Relaxed surfaces of Ta7LuCu6O22 (C2)

Miller indices refer to the conventional cell with roughly a = 6.5 Å, b = 10.6 Å, c = 13.4 Å, beta = 109.3°. A slab's termination, or an adsorbate's site, needn't be the most stable one. Unless it was free, the lattice is the bulk crystal's, which may come from another functional.

A (20-1) slab (24 Cu, 4 Lu, 88 O and 28 Ta atoms), relaxed in r2SCAN with the first 62 atoms held:
144
Lattice="10.5454 0 0 -5.2727 12.761 0 0 0 29.0362" pbc="T T F"
O 3.677 8.215 12.125
O 6.719 8.291 12.122
Ta 3.599 10.126 12.131
Ta -3.611 10.198 12.105
O -1.737 10.244 12.068
Ta 0.252 10.173 12.097
O -3.931 12.188 12.143
O 3.814 12.209 12.25
O 7.258 3.652 12.547
O -0.15 3.947 12.461
O 0.223 8.292 12.514
Cu 2.526 6.982 12.811
Ta -0.055 0.667 12.909
Cu 5.47 0.667 12.909
Cu -2.746 7.112 13.008
O 5.496 5.802 13.305
O 1.986 10.442 13.272
O 5.123 10.147 13.358
O 9.087 1.885 13.569
O 1.341 1.907 13.676
Ta 1.662 3.896 13.713
Ta 5.525 3.921 13.721
Ta 8.872 3.968 13.687
O 1.447 5.803 13.697
O -1.596 5.879 13.694
O 3.536 3.85 13.751
O -3.234 10.429 14.123
O -0.219 10.59 14.054
O 5.427 1.925 14.327
Cu 7.81 0.813 14.387
Lu -0.02 7.214 14.518
Cu 5.538 7.214 14.518
Cu 2.537 0.853 14.649
O -5.119 12.503 14.709
O 7.311 3.999 14.913
O -0.219 3.838 14.982
O -1.596 8.548 15.342
O 1.447 8.625 15.339
Ta -1.674 10.459 15.349
Ta 1.662 10.531 15.323
Ta 5.525 10.506 15.315
O 3.536 10.577 15.286
O 1.341 12.521 15.361
O -1.459 12.542 15.468
O 5.123 4.28 15.678
O 5.496 8.625 15.731
O 1.986 3.985 15.764
Cu -2.746 7.316 16.028
Cu 0.197 1 16.127
Ta 5.218 1 16.127
Cu 2.526 7.445 16.225
O 0.223 6.135 16.522
O -3.287 10.775 16.489
O -0.15 10.48 16.575
O 3.814 2.218 16.786
O 6.614 2.24 16.893
Ta 6.934 4.229 16.931
Ta 0.252 4.254 16.939
Ta 3.599 4.302 16.905
O 6.719 6.136 16.915
O 3.677 6.213 16.912
O 8.809 4.184 16.968
O -3.402 9.684 7.675
O -0.021 9.377 7.789
O 3.483 9.951 8.436
Lu -0.039 7.133 8.544
O -1.426 11.913 8.534
O 5.512 11.864 8.534
Cu -3.245 12.395 8.514
Ta -1.815 9.94 8.7
O 1.284 11.895 8.655
Ta 5.5 9.875 8.922
Ta 1.642 10.008 8.911
O 1.634 8.037 9.228
O 5.311 3.471 9.277
O -1.679 8.058 9.303
O 1.856 3.325 9.355
O 5.427 8.087 9.406
Cu 0.032 0.432 9.747
Ta -0.028 12.715 9.836
O 0.118 5.478 9.986
Cu 2.565 6.71 10.047
O 3.854 1.35 10.121
Cu -2.629 6.721 10.083
O -3.232 10.179 10.067
O -0.213 10.333 10.089
O 6.603 1.389 10.21
O 8.744 3.4 10.186
Ta 3.687 3.49 10.284
O 3.76 5.396 10.385
O 6.762 5.378 10.492
Ta 6.874 3.47 10.563
Ta 0.375 3.584 10.576
O 2.055 10.182 10.822
O 5.013 10.286 10.805
Cu 2.505 0.401 11.007
O 0.108 1.673 11.116
Cu 7.902 0.482 11.223
Lu 5.255 6.846 11.243
Cu 0.192 6.779 11.39
O 0.196 12.176 11.641
O 5.029 3.348 11.746
O 2.069 3.665 11.687
O 5.045 10.924 17.245
O 2.066 10.724 17.31
O 0.112 2.269 17.413
Cu 2.646 1.134 17.789
Cu 0.27 7.445 17.835
O 0.084 12.723 17.804
Lu 5.285 7.531 17.939
Cu 7.763 1.164 17.972
O 2.045 4.239 18.146
O 4.999 4.146 18.207
O -3.631 8.932 18.472
Ta -3.698 10.845 18.494
Ta 0.283 10.765 18.504
O 3.711 8.917 18.622
O 1.35 0.11 18.682
Ta 3.592 10.843 18.731
O 9.092 0.092 18.767
O -0.041 8.964 18.819
O 7.286 4.258 18.921
O -0.211 4.47 18.878
O -1.784 11.019 18.873
Cu -1.917 8.084 18.954
Cu 5.284 1.121 19.221
Ta -0.005 1.53 19.165
Cu 2.496 7.689 19.201
O 5.337 6.323 19.75
O 5.306 10.82 19.709
O 1.831 10.988 19.674
O 1.607 6.33 19.933
O 1.304 2.437 20.077
Ta 5.496 4.37 20.148
Ta 1.608 4.527 20.134
O -1.632 6.46 20.146
O 9.125 2.392 20.176
Cu 7.073 6.743 20.211
Ta -1.636 4.608 20.347
Cu 7.315 2.046 20.354
O 5.481 2.434 20.431
O 3.526 4.369 20.571
O 0.012 4.515 21.337
O 7.13 4.488 21.326

A (10-2) slab (24 Cu, 4 Lu, 88 O and 28 Ta atoms), relaxed in r2SCAN with the first 48 atoms held:
144
Lattice="10.5454 0 0 0 15.2145 0 0 0 26.3017" pbc="T T F"
Cu 0.266 2.257 11.802
Lu 5.252 2.257 11.802
Ta 8.872 6.022 11.804
Ta 1.662 6.095 11.83
Ta 5.525 6.081 11.808
O 3.536 6.154 11.83
Cu 0.197 9.865 11.802
Ta 5.218 9.865 11.802
Ta 1.662 13.634 11.773
O 3.536 13.575 11.773
Ta 5.525 13.649 11.795
Ta 8.872 13.707 11.799
O 5.427 8.008 12.606
O 5.496 0.152 12.667
O 10.326 12.785 12.717
O 10.395 5.261 12.766
O 7.311 12.953 12.766
O 7.258 5.543 12.886
Cu 2.526 1.378 13.034
Cu 2.537 9.041 13.037
O 1.447 15.119 12.971
O 8.95 15.18 13.017
O 1.341 7.609 13.121
O 3.814 10.388 13.084
O 9.087 7.557 13.218
O 6.614 10.337 13.18
Cu 7.799 1.353 13.268
O 3.677 2.766 13.285
O 6.719 2.827 13.331
Cu 7.81 8.905 13.265
O 1.986 12.403 13.415
O 2.039 4.993 13.536
O 5.123 12.685 13.536
O 0.223 2.579 13.635
O 5.054 5.161 13.585
O 0.154 9.938 13.695
Cu 5.538 0.474 14.5
Lu 10.525 0.474 14.5
Ta 3.599 4.239 14.502
Ta 0.252 4.297 14.506
Ta 6.934 4.311 14.528
O 8.809 4.37 14.529
Cu 5.47 8.081 14.5
Ta 10.49 8.081 14.5
O 8.809 11.792 14.472
Ta 0.252 11.865 14.494
Ta 3.599 11.923 14.498
Ta 6.934 11.851 14.472
Cu 7.836 4.766 7.659
O 9.506 11.078 7.657
O 8.887 3.321 7.81
Cu 8.039 12.184 7.761
O 1.918 0.624 8.019
O 5.173 0.588 7.971
O 6.735 6.147 8.06
O 1.986 8.341 8.109
O 5.197 8.522 8.122
O 6.739 13.426 8.099
O 0.152 6.102 8.382
O 0.227 13.434 8.482
O 8.798 0.186 8.677
O 8.712 8.076 8.818
Cu 7.639 2.569 8.949
Ta 3.587 0.425 9.044
Ta 6.851 15.19 8.976
Ta 0.303 0.095 9.084
Ta 0.32 7.749 9.133
Ta 6.876 7.719 9.065
Ta 3.631 8.117 9.111
Lu 10.316 4.038 9.185
Ta 10.309 11.687 9.189
Cu 6.176 4.609 9.299
Cu 5.998 12.215 9.321
O 0.202 1.888 9.923
O 0.196 9.791 9.86
O 4.929 6.941 9.99
O 4.953 14.51 10.011
O 6.627 1.557 10.131
O 3.725 1.904 10.135
O 2.077 14.786 10.143
O 2.017 7.315 10.238
Cu 7.775 10.658 10.292
O 6.507 9.301 10.391
O 3.77 9.481 10.398
O 1.312 12.14 10.51
O 8.965 12.088 10.472
Cu 2.454 3.142 10.577
O 8.927 4.597 10.636
Cu 2.422 10.707 10.634
O 1.391 4.611 10.652
O 7.28 14.255 10.722
O 7.265 6.811 10.806
O 10.347 14.497 10.822
O 10.281 7.057 10.9
O 5.487 4.337 11.023
O 5.409 11.688 11.037
O 0.136 6.258 15.265
O 0.214 13.609 15.279
O 5.009 10.888 15.401
O 5.074 3.449 15.479
O 1.992 11.135 15.496
O 2.007 3.691 15.579
O 6.664 13.335 15.65
Cu 7.695 7.239 15.667
O 3.654 13.349 15.666
Cu 7.727 14.804 15.725
O 6.585 5.806 15.792
O 3.692 5.857 15.829
O 9.042 8.465 15.904
O 1.235 8.645 15.911
Cu 2.503 7.288 16.01
O 7.289 10.631 16.064
O 8.997 0.827 16.167
O 1.355 1.175 16.171
O 7.35 3.159 16.159
O 10.226 3.436 16.291
O 10.202 11.005 16.312
O 5.475 0.844 16.379
O 5.469 8.155 16.442
Cu 0.725 5.731 16.981
Cu 0.904 13.337 17.002
Ta 5.036 6.259 17.112
Lu 5.043 13.907 17.117
Ta 5.576 2.637 17.217
Ta 8.904 9.829 17.191
Ta 1.603 10.227 17.237
Ta 5.593 10.196 17.169
Ta 8.86 2.306 17.257
Ta 1.579 2.756 17.326
Cu 2.367 0.162 17.353
O 3.44 9.869 17.483
O 3.526 2.546 17.624
O 5.5 4.512 17.82
O 5.425 11.844 17.919
O 1.467 4.52 18.203
O 10.47 9.423 18.18
O 7.258 9.605 18.192
O 1.462 11.798 18.242
O 7.191 2.108 18.282
O 10.446 2.143 18.331
Cu 2.766 5.762 18.541
O 3.614 14.625 18.491
O 4.234 6.867 18.645
Cu 2.563 13.18 18.643

A (11-1) slab (12 Cu, 2 Lu, 44 O and 14 Ta atoms), relaxed in r2SCAN with the first 29 atoms held:
72
Lattice="6.1857 0 0 -1.0037 12.7981 0 0 0 25.7455" pbc="T T F"
Ta 5.341 2.944 10.779
O 4.784 9.402 10.816
O 1.062 2.642 11.067
O 5.515 4.812 11.153
Cu 3.626 12.447 11.232
Cu 0.856 12.459 11.191
Lu 1.172 6.045 11.304
Cu 4.243 6.082 11.446
O 2.925 7.346 11.525
O 0.944 9.422 11.747
Ta 3.203 9.224 11.809
O 3.057 11.135 12.433
Ta 2.504 2.667 12.532
O 4.651 2.612 12.609
O 2.364 4.588 12.606
O 2.627 0.586 12.657
O 0.33 7.068 13.089
O 4.586 9.049 13.332
Ta 0.37 8.925 13.545
O 0.82 2.459 13.573
O 2.308 8.789 13.774
Cu 3.107 5.712 13.89
Cu -0.361 5.644 13.99
O 0.727 10.946 13.978
Ta 2.332 12.089 14.057
O 4.991 0.433 14.232
Cu -0.73 12.079 14.193
O 3.198 2.579 14.437
Ta 5.391 2.387 14.524
O 0.683 0.234 7.48
Cu 3.04 0.552 7.774
O 3.526 8.011 7.772
O 3.069 11.778 7.821
O 2.574 2.342 7.859
O 1.064 9.563 7.882
Ta 2.897 9.796 8.137
Cu 2.743 6.53 8.511
O 4.856 10.251 8.482
Cu 5.056 7.446 8.738
Ta 4.858 12.292 8.695
O -0.091 3.214 8.986
Ta 1.819 3.217 9.23
O 2.051 5.075 9.359
O 0.397 7.555 9.784
Ta 0.23 9.519 9.773
O 0.16 11.553 9.836
O 2.406 9.756 9.936
O 5.339 0.855 10.057
O 3.366 2.843 10.537
O 5.357 4.25 15.095
O 3.89 6.744 15.234
O -0.352 8.869 15.341
O 3.382 10.791 15.278
Ta 3.642 8.681 15.408
O 2.591 0.185 15.682
O 0.672 2.102 15.937
O 1.985 8.443 16.332
O 4.543 1.971 16.416
Ta 2.644 2.213 16.356
O 2.764 4.116 16.773
Cu 4.05 11.8 16.8
Lu 4.725 5.191 16.898
Cu 0.963 11.616 16.898
Cu 1.503 5.397 17.165
Ta 0.216 8.57 17.157
O 4.434 8.63 17.21
O 0.151 6.603 17.54
Ta -0.074 1.883 17.752
O 0.566 10.161 17.981
O 1.852 1.782 18.057
O 5.456 0.222 18.164
O 5.499 3.583 18.229

A (11-2) slab (18 Cu, 3 Lu, 66 O and 21 Ta atoms), relaxed in r2SCAN with the first 44 atoms held:
108
Lattice="6.1857 0 0 1.7994 14.5685 0 0 0 30.0475" pbc="T T F"
O 5.302 1.496 12.274
O 2.352 13.661 12.424
O 4.586 6.596 12.507
O 3.057 8.867 12.456
Ta 6.555 6.401 12.657
Ta 4.338 13.758 12.653
O 2.308 6.189 12.819
O 6.244 13.369 12.807
O 3.778 3.831 13.423
O 1.624 10.867 13.508
O 2.712 0.78 13.701
O 6.913 8.111 13.817
Ta 3.687 5.598 14.185
O 3.647 12.763 14.224
Ta 7.686 12.843 14.174
Lu 4.555 1.866 14.304
Ta 2.332 9.142 14.32
Cu 1.44 1.847 14.449
O 5.79 5.67 14.355
Cu 5.456 9.081 14.441
O 3.396 7.523 14.941
O 3.987 10.134 14.911
O 5.746 0.027 14.963
O 6.308 2.989 14.997
O 1.981 5.161 15.111
O 6.002 12.26 15.06
Ta 4.387 11.835 15.914
O 2.194 12.046 15.907
Ta 6.586 4.623 15.965
O 4.326 4.83 15.982
O 1.544 9.452 16.101
O 3.712 2.144 16.342
Cu 3.022 0.487 16.643
Cu 0.304 0.587 16.576
Cu 7.009 7.827 16.64
Cu 4.238 7.853 16.607
O 4.298 13.358 17.078
O 5.735 10.954 17.228
O 1.783 3.889 17.311
O 6.439 6.16 17.26
Ta 3.752 3.694 17.461
Ta 1.535 11.052 17.457
O 5.69 3.482 17.623
O 3.441 10.663 17.611
O 5.01 1.74 6.698
O 1.562 1.401 7.777
Ta 5.889 1.798 8.176
O 6.687 6.742 8.592
O 3.529 11.064 8.651
O 5.829 3.599 8.761
O 4.717 13.57 8.761
O 6.159 10.245 9.116
Ta 2.53 0.883 9.336
O 4.602 0.943 9.379
Cu 2.016 11.723 9.389
Lu 1.247 4.877 9.513
Ta 6.636 8.336 9.513
Ta 4.963 11.809 9.455
Cu 4.412 4.527 9.609
O 2.333 8.566 9.667
O 2.485 2.75 10.003
O 0.749 0.471 10.098
O 3.104 5.765 10.11
O 4.824 8.072 10.304
O 6.883 12.665 10.301
O 3.222 0.17 11.125
Ta 3.241 7.454 11.087
Ta 7.128 14.527 11.134
O 7.105 7.563 11.235
O 4.387 12.088 11.277
O 6.542 4.871 11.425
Cu 3.174 3.316 11.685
Cu 7.376 11.353 11.724
Cu 5.832 3.211 11.806
Cu 3.663 10.497 11.822
O 0.949 1.081 18.221
O 5.047 8.128 18.321
O 1.645 12.616 18.538
O 4.106 5.381 18.613
O 7.101 9.884 18.871
Ta 0.903 2.853 18.965
Ta 4.854 10.052 19.027
O 2.99 2.844 19.081
Lu 3.549 13.669 19.168
Ta 5.688 6.421 19.264
Cu 2.702 6.339 19.437
Cu 6.569 13.661 19.389
O 6.718 4.73 19.713
O 4.645 11.867 19.711
O 3.24 9.419 19.864
O 3.438 0.224 19.972
O 5.436 2.338 20.03
O 1.234 7.319 20.093
Ta 1.476 9.196 20.596
O 1.591 1.864 20.821
Ta 3.762 1.963 20.842
O 5.732 9.559 20.766
O 4.891 6.67 20.887
Cu 1.825 4.472 21.035
Cu 6.088 11.685 20.993
O 2.463 13.661 21.178
Cu 4.122 5.174 21.54
Cu 2.142 11.935 21.723
O 3.297 3.586 21.82
Ta 0.406 0.821 21.961
O 1.859 10.208 22.122
O 4.725 1.15 22.286
O 1.203 0.789 23.485
